Relaxed structures from a DFT study of Au on Si's site next to N on Si's site in Si (Fd-3m)

They can include metastable forms, forms that only their symmetry keeps from distorting, and reference structures, such as a clean host or a free molecule. Many lattices were held, and may come from another functional. Learned potentials proposed many of the starting structures, and made any amorphous part.

A supercell with the defect (1 Au, 1 N and 214 Si atoms, charge +1, net moment 1 μB), relaxed in r2SCAN:
216
Lattice="16.3327 0 0 0 0 16.3327 0 -16.3327 0" pbc="T T T"
Si 0.679 -15.653 0.675
Si 6.132 -15.65 0.665
Si 11.574 -15.656 0.671
Si 3.402 -12.92 0.665
Si 8.85 -12.929 0.677
Si 14.295 -12.936 0.676
Si 0.675 -10.197 0.671
Si 6.123 -10.201 0.679
Si 11.568 -10.212 0.684
Si 3.396 -7.473 0.685
Si 8.841 -7.485 0.686
Si 14.286 -7.493 0.698
Si 0.674 -4.765 0.686
Si 6.113 -4.759 0.685
Si 11.562 -4.768 0.699
Si 3.397 -2.04 0.677
Si 8.852 -2.047 0.677
Si 14.289 -2.046 0.685
Si 4.776 -14.276 2.018
Si 10.219 -14.289 2.032
Si 15.654 -14.296 2.043
Si 2.046 -11.553 2.024
Si 7.49 -11.562 2.035
Si 12.938 -11.57 2.041
Si 4.76 -8.836 2.04
Si 10.207 -8.845 2.044
Si 7.48 -6.117 2.045
Si 15.648 -3.406 2.049
Si 2.041 -0.677 2.037
Si 7.495 -0.671 2.032
Si 12.921 -0.69 2.038
Si 15.655 -8.833 2.068
Si 2.028 -6.112 2.061
Si 12.931 -6.123 2.062
Si 4.751 -3.392 2.051
Si 10.217 -3.4 2.068
Si 8.863 -15.652 3.394
Si 14.269 -15.651 3.389
Si 3.411 -15.634 3.369
Si 0.681 -12.913 3.38
Si 6.13 -12.923 3.395
Si 11.572 -12.927 3.4
Si 3.399 -10.198 3.399
Si 8.845 -10.203 3.403
Si 14.293 -10.21 3.411
Si 6.118 -7.475 3.406
Si 11.566 -7.488 3.412
Si 8.842 -4.762 3.413
Si 14.295 -4.757 3.431
Si 3.395 -4.744 3.427
Si 0.674 -2.032 3.399
Si 6.136 -2.039 3.392
Si 11.604 -2.05 3.446
Si 0.67 -7.447 3.452
Si 2.06 -14.27 4.73
Si 7.511 -14.276 4.748
Si 4.787 -0.631 4.742
Si 12.926 -14.295 4.764
Si 4.769 -11.558 4.756
Si 10.216 -11.56 4.76
Si 15.658 -11.577 4.77
Si 2.037 -8.842 4.769
Si 7.484 -8.837 4.764
Si 12.939 -8.84 4.772
Si 4.751 -6.116 4.775
Si 10.21 -6.119 4.773
Si 15.658 -6.052 4.845
Si 2.014 -3.361 4.806
Si 7.477 -3.394 4.775
Si 12.992 -3.398 4.842
Si 10.213 -0.683 4.767
Si 15.619 -0.693 4.751
Si 0.654 -15.627 6.01
Si 11.57 -15.657 6.128
Si 6.162 -15.634 6.114
Si 14.301 -12.952 6.124
Si 3.41 -12.922 6.115
Si 8.863 -12.922 6.125
Si 0.68 -10.209 6.13
Si 6.126 -10.199 6.126
Si 11.579 -10.209 6.128
Si 3.394 -7.484 6.131
Si 8.842 -7.479 6.13
Si 14.296 -7.475 6.142
Si 6.106 -4.75 6.13
Si 11.578 -4.764 6.14
Si 3.463 -2.01 6.08
Si 8.853 -2.044 6.13
Si 0.681 -4.658 6.263
Si 14.386 -2.038 6.251
Si 4.798 -14.271 7.462
Si 10.215 -14.295 7.487
Si 15.673 -14.336 7.49
Si 2.047 -11.572 7.481
Si 7.501 -11.555 7.478
Si 12.94 -11.584 7.492
Si 4.758 -8.842 7.488
Si 10.217 -8.838 7.492
Si 15.652 -8.849 7.493
Si 2.035 -6.125 7.492
Si 7.47 -6.115 7.498
Si 12.947 -6.109 7.5
Si 4.733 -3.371 7.514
Si 10.208 -3.407 7.495
Si 7.493 -0.679 7.486
Si 12.925 -0.688 7.49
Au 2.053 -0.604 7.467
Si 15.794 -3.252 7.818
Si 14.393 -15.79 8.841
Si 8.855 -15.656 8.85
Si 0.698 -12.955 8.832
Si 6.147 -12.915 8.846
Si 3.398 -10.208 8.847
Si 3.266 -4.659 8.844
Si 3.526 -15.639 8.862
Si 11.61 -12.976 8.852
Si 8.854 -10.201 8.852
Si 14.298 -10.222 8.851
Si 0.668 -7.483 8.859
Si 11.581 -7.481 8.858
Si 6.077 -7.447 8.855
Si 8.845 -4.768 8.854
Si 14.299 -4.753 8.887
Si 11.572 -2.056 8.859
Si 6.135 -2.037 8.854
N 0.384 -2.333 9.143
Si 1.71 -3.25 10.063
Si 15.792 -1.016 10.068
Si 13.002 -14.371 10.197
Si 2.042 -14.345 10.179
Si 7.488 -14.298 10.206
Si 4.76 -11.575 10.2
Si 10.225 -11.592 10.202
Si 15.663 -11.593 10.201
Si 12.927 -8.865 10.213
Si 2.035 -8.847 10.208
Si 7.461 -8.833 10.203
Si 4.685 -6.052 10.2
Si 10.197 -6.138 10.216
Si 15.626 -6.148 10.235
Si 7.484 -3.408 10.214
Si 12.904 -3.432 10.237
Si 4.78 -0.699 10.239
Si 10.211 -0.689 10.211
Si 0.688 -15.791 11.467
Si 3.276 -2.038 11.474
Si 6.141 -15.654 11.589
Si 11.586 -15.669 11.564
Si 3.41 -12.956 11.554
Si 14.305 -12.962 11.557
Si 8.853 -12.937 11.567
Si 0.682 -10.221 11.565
Si 6.117 -10.208 11.567
Si 11.569 -10.226 11.572
Si 3.386 -7.471 11.563
Si 8.83 -7.491 11.575
Si 14.275 -7.513 11.587
Si 6.097 -4.754 11.564
Si 11.545 -4.787 11.591
Si 0.64 -4.749 11.559
Si 14.3 -2.087 11.564
Si 8.848 -2.048 11.573
Si 15.667 -14.371 12.859
Si 4.766 -14.297 12.933
Si 10.222 -14.3 12.92
Si 2.041 -11.587 12.917
Si 7.488 -11.569 12.922
Si 12.941 -11.59 12.922
Si 10.202 -8.855 12.93
Si 15.65 -8.864 12.935
Si 4.755 -8.835 12.919
Si 2.028 -6.104 12.912
Si 7.466 -6.119 12.928
Si 12.919 -6.142 12.945
Si 4.689 -3.393 12.867
Si 10.198 -3.411 12.942
Si 2.04 -0.687 12.936
Si 7.494 -0.691 12.938
Si 12.949 -0.695 12.915
Si 15.627 -3.43 12.96
Si 0.68 -12.976 14.25
Si 3.401 -15.656 14.291
Si 8.858 -15.656 14.288
Si 14.301 -15.669 14.277
Si 6.128 -12.926 14.286
Si 11.574 -12.938 14.289
Si 3.401 -10.205 14.279
Si 8.844 -10.211 14.293
Si 14.291 -10.226 14.294
Si 0.67 -7.475 14.279
Si 6.115 -7.483 14.293
Si 11.559 -7.498 14.303
Si 3.387 -4.758 14.281
Si 8.829 -4.766 14.299
Si 14.272 -4.785 14.318
Si 0.671 -2.053 14.292
Si 11.58 -2.054 14.284
Si 6.084 -2.045 14.256
Si 2.042 -14.294 15.646
Si 7.495 -14.289 15.641
Si 12.943 -14.3 15.641
Si 4.766 -11.559 15.642
Si 10.213 -11.572 15.648
Si 15.661 -11.592 15.635
Si 2.034 -8.833 15.641
Si 4.752 -6.114 15.648
Si 7.46 -3.396 15.643
Si 4.762 -0.681 15.648
Si 10.218 -0.688 15.644
Si 12.931 -8.856 15.658
Si 7.482 -8.843 15.65
Si 10.2 -6.125 15.66
Si 15.645 -6.137 15.667
Si 2.035 -3.404 15.654
Si 12.921 -3.412 15.667
Si 15.652 -0.688 15.653

A supercell with the defect (1 Au, 1 N and 62 Si atoms, charge +1, net moment 1 μB), relaxed in r2SCAN:
64
Lattice="10.8884 0 0 0 0 10.8885 0 -10.8885 0" pbc="T T T"
Si 0.681 -10.333 0.59
Si 3.283 -2.041 0.595
Si 6.144 -10.213 0.689
Si 3.401 -7.491 0.664
Si 8.835 -7.525 0.693
Si 0.639 -4.751 0.66
Si 6.086 -4.779 0.699
Si 8.86 -2.095 0.672
Si 10.224 -8.904 1.997
Si 4.777 -8.834 2.025
Si 2.027 -6.096 2.011
Si 4.701 -3.388 2.008
Si 2.042 -0.681 2.043
Si 7.512 -0.696 2.018
Si 7.478 -6.133 2.05
Si 10.185 -3.435 2.071
Si 3.407 -10.191 3.372
Si 8.84 -10.21 3.385
Si 0.666 -7.46 3.379
Si 6.117 -7.479 3.408
Si 3.393 -4.751 3.411
Si 8.829 -4.779 3.443
Si 6.14 -2.055 3.388
Si 0.666 -2.042 3.396
Si 2.058 -8.814 4.723
Si 7.502 -8.832 4.749
Si 4.794 -0.633 4.734
Si 4.759 -6.11 4.766
Si 10.221 -6.081 4.824
Si 2.007 -3.371 4.799
Si 7.519 -3.391 4.827
Si 10.174 -0.699 4.753
Si 0.655 -10.18 6.008
Si 6.157 -10.191 6.119
Si 3.402 -7.478 6.123
Si 8.861 -7.492 6.129
Si 6.117 -4.755 6.133
Si 3.469 -2.02 6.072
Si 8.931 -2.041 6.244
Si 0.678 -4.673 6.253
Si 10.225 -8.885 7.499
Si 4.804 -8.814 7.465
Si 2.043 -6.128 7.485
Si 7.515 -6.097 7.498
Si 4.737 -3.378 7.522
Si 7.485 -0.681 7.486
Au 2.056 -0.607 7.467
Si 10.352 -3.252 7.814
Si 8.937 -10.333 8.847
Si 0.685 -7.502 8.844
Si 3.275 -4.673 8.848
Si 3.528 -10.189 8.865
Si 6.149 -7.462 8.861
Si 8.868 -4.756 8.889
Si 6.139 -2.048 8.864
N 0.386 -2.331 9.141
Si 1.714 -3.25 10.061
Si 10.348 -1.012 10.068
Si 2.031 -8.892 10.185
Si 7.53 -8.905 10.193
Si 10.191 -6.164 10.227
Si 4.705 -6.08 10.192
Si 7.463 -3.437 10.235
Si 4.78 -0.705 10.24

A supercell with the defect (1 Au, 1 N and 62 Si atoms, charge +1, net moment 1 μB), relaxed in HSE06:
64
Lattice="10.8884 0 0 0 0 10.8885 0 -10.8885 0" pbc="T T T"
Si 0.679 -10.336 0.589
Si 3.279 -2.043 0.595
Si 6.144 -10.213 0.689
Si 3.4 -7.493 0.663
Si 8.833 -7.527 0.695
Si 0.635 -4.754 0.661
Si 6.082 -4.78 0.702
Si 8.858 -2.098 0.674
Si 10.225 -8.904 1.996
Si 4.779 -8.832 2.023
Si 2.029 -6.095 2.011
Si 4.7 -3.387 2.007
Si 2.042 -0.681 2.042
Si 7.512 -0.695 2.018
Si 7.479 -6.133 2.05
Si 10.184 -3.437 2.072
Si 3.407 -10.189 3.369
Si 8.84 -10.211 3.385
Si 0.665 -7.458 3.377
Si 6.117 -7.478 3.409
Si 8.827 -4.78 3.446
Si 3.391 -4.748 3.413
Si 6.14 -2.054 3.388
Si 0.664 -2.043 3.394
Si 2.062 -8.809 4.718
Si 7.505 -8.83 4.747
Si 10.173 -0.703 4.75
Si 4.8 -0.625 4.728
Si 4.76 -6.107 4.765
Si 10.222 -6.08 4.825
Si 2.003 -3.369 4.801
Si 7.519 -3.389 4.827
Si 0.653 -10.175 5.995
Si 6.161 -10.189 6.118
Si 3.403 -7.475 6.122
Si 8.863 -7.492 6.131
Si 6.115 -4.753 6.135
Si 3.478 -2.02 6.063
Si 8.931 -2.042 6.246
Si 0.677 -4.673 6.257
Si 10.228 -8.889 7.499
Si 4.809 -8.809 7.461
Si 2.043 -6.127 7.485
Si 7.515 -6.096 7.497
Si 4.736 -3.375 7.527
Si 7.485 -0.681 7.486
Au 2.049 -0.608 7.475
Si 10.351 -3.253 7.819
Si 8.938 -10.336 8.848
Si 0.685 -7.504 8.844
Si 3.54 -10.185 8.868
Si 6.15 -7.461 8.861
Si 8.867 -4.758 8.893
Si 3.271 -4.672 8.85
Si 6.141 -2.049 8.867
N 0.384 -2.332 9.14
Si 1.706 -3.252 10.062
Si 10.346 -1.019 10.069
Si 2.031 -8.895 10.183
Si 7.531 -8.906 10.192
Si 10.191 -6.168 10.227
Si 4.705 -6.08 10.192
Si 7.462 -3.44 10.237
Si 4.782 -0.708 10.242

A supercell with the defect (1 Au, 1 N and 62 Si atoms, charge +1, net moment 1 μB), relaxed in PBEsol:
64
Lattice="10.8884 0 0 0 0 10.8885 0 -10.8885 0" pbc="T T T"
Si 0.68 -10.331 0.589
Si 3.283 -2.04 0.593
Si 6.144 -10.211 0.689
Si 3.402 -7.495 0.66
Si 8.834 -7.524 0.693
Si 6.085 -4.778 0.699
Si 0.645 -4.744 0.652
Si 8.867 -2.096 0.664
Si 10.226 -8.903 1.996
Si 4.779 -8.832 2.025
Si 2.028 -6.097 2.008
Si 7.479 -6.131 2.049
Si 4.699 -3.385 2.006
Si 2.042 -0.679 2.044
Si 7.516 -0.7 2.014
Si 10.187 -3.435 2.07
Si 3.407 -10.19 3.374
Si 8.84 -10.207 3.384
Si 0.663 -7.46 3.382
Si 6.116 -7.475 3.409
Si 3.393 -4.75 3.409
Si 8.828 -4.778 3.444
Si 6.14 -2.057 3.389
Si 0.664 -2.039 3.396
Si 2.053 -8.821 4.732
Si 7.501 -8.83 4.747
Si 4.791 -0.634 4.737
Si 4.757 -6.109 4.767
Si 10.223 -6.077 4.827
Si 2.008 -3.369 4.799
Si 7.521 -3.387 4.831
Si 10.176 -0.692 4.757
Si 0.682 -10.209 6.037
Si 6.155 -10.189 6.118
Si 3.401 -7.479 6.123
Si 8.866 -7.494 6.127
Si 6.118 -4.756 6.133
Si 3.456 -2.009 6.086
Si 8.934 -2.038 6.243
Si 0.678 -4.668 6.253
Si 10.23 -8.89 7.496
Si 4.794 -8.821 7.468
Si 2.043 -6.126 7.483
Si 7.519 -6.098 7.498
Si 4.738 -3.377 7.521
Au 2.001 -0.692 7.525
Si 7.484 -0.678 7.485
Si 10.363 -3.237 7.804
Si 8.94 -10.331 8.847
Si 3.499 -10.216 8.841
Si 0.686 -7.5 8.843
Si 3.275 -4.669 8.848
Si 6.146 -7.463 8.863
Si 8.877 -4.747 8.883
Si 6.138 -2.044 8.865
N 0.411 -2.301 9.116
Si 1.724 -3.238 10.052
Si 10.354 -1.001 10.064
Si 2.033 -8.896 10.18
Si 7.531 -8.906 10.191
Si 10.192 -6.161 10.226
Si 4.702 -6.078 10.19
Si 7.463 -3.437 10.232
Si 4.775 -0.698 10.239

A supercell with the defect (1 Au, 1 N and 62 Si atoms, charge +1, net moment 1 μB), relaxed in RPBE:
64
Lattice="10.8884 0 0 0 0 10.8885 0 -10.8885 0" pbc="T T T"
Si 0.679 -10.33 0.59
Si 3.284 -2.042 0.595
Si 6.145 -10.212 0.69
Si 3.401 -7.492 0.663
Si 8.834 -7.524 0.694
Si 0.641 -4.751 0.659
Si 6.084 -4.779 0.7
Si 8.86 -2.095 0.672
Si 10.226 -8.903 1.997
Si 4.778 -8.832 2.024
Si 2.028 -6.097 2.011
Si 7.478 -6.131 2.05
Si 4.7 -3.385 2.007
Si 2.042 -0.68 2.042
Si 7.512 -0.697 2.018
Si 10.186 -3.436 2.071
Si 3.407 -10.19 3.371
Si 8.84 -10.209 3.384
Si 0.663 -7.459 3.379
Si 6.116 -7.477 3.41
Si 3.392 -4.75 3.409
Si 8.828 -4.778 3.445
Si 6.141 -2.057 3.388
Si 0.665 -2.041 3.394
Si 2.057 -8.814 4.724
Si 7.503 -8.831 4.748
Si 4.797 -0.631 4.731
Si 4.758 -6.108 4.766
Si 10.223 -6.08 4.826
Si 2.006 -3.373 4.797
Si 7.519 -3.388 4.829
Si 10.173 -0.698 4.752
Si 0.66 -10.185 6.012
Si 6.157 -10.19 6.119
Si 3.402 -7.476 6.122
Si 8.864 -7.493 6.13
Si 6.117 -4.755 6.134
Si 3.472 -2.025 6.066
Si 8.931 -2.042 6.243
Si 0.676 -4.672 6.252
Si 10.227 -8.888 7.498
Si 4.802 -8.813 7.465
Si 2.042 -6.127 7.485
Si 7.515 -6.098 7.497
Si 4.738 -3.379 7.523
Si 7.485 -0.68 7.486
Au 2.03 -0.648 7.494
Si 10.351 -3.252 7.805
Si 8.937 -10.33 8.849
Si 0.686 -7.501 8.844
Si 3.276 -4.672 8.85
Si 3.524 -10.192 8.862
Si 6.148 -7.461 8.863
Si 8.869 -4.756 8.887
Si 6.14 -2.046 8.864
N 0.396 -2.318 9.131
Si 1.723 -3.251 10.063
Si 10.344 -1.002 10.072
Si 2.033 -8.893 10.185
Si 7.53 -8.905 10.191
Si 10.192 -6.164 10.226
Si 4.704 -6.079 10.19
Si 7.462 -3.438 10.234
Si 4.78 -0.703 10.241
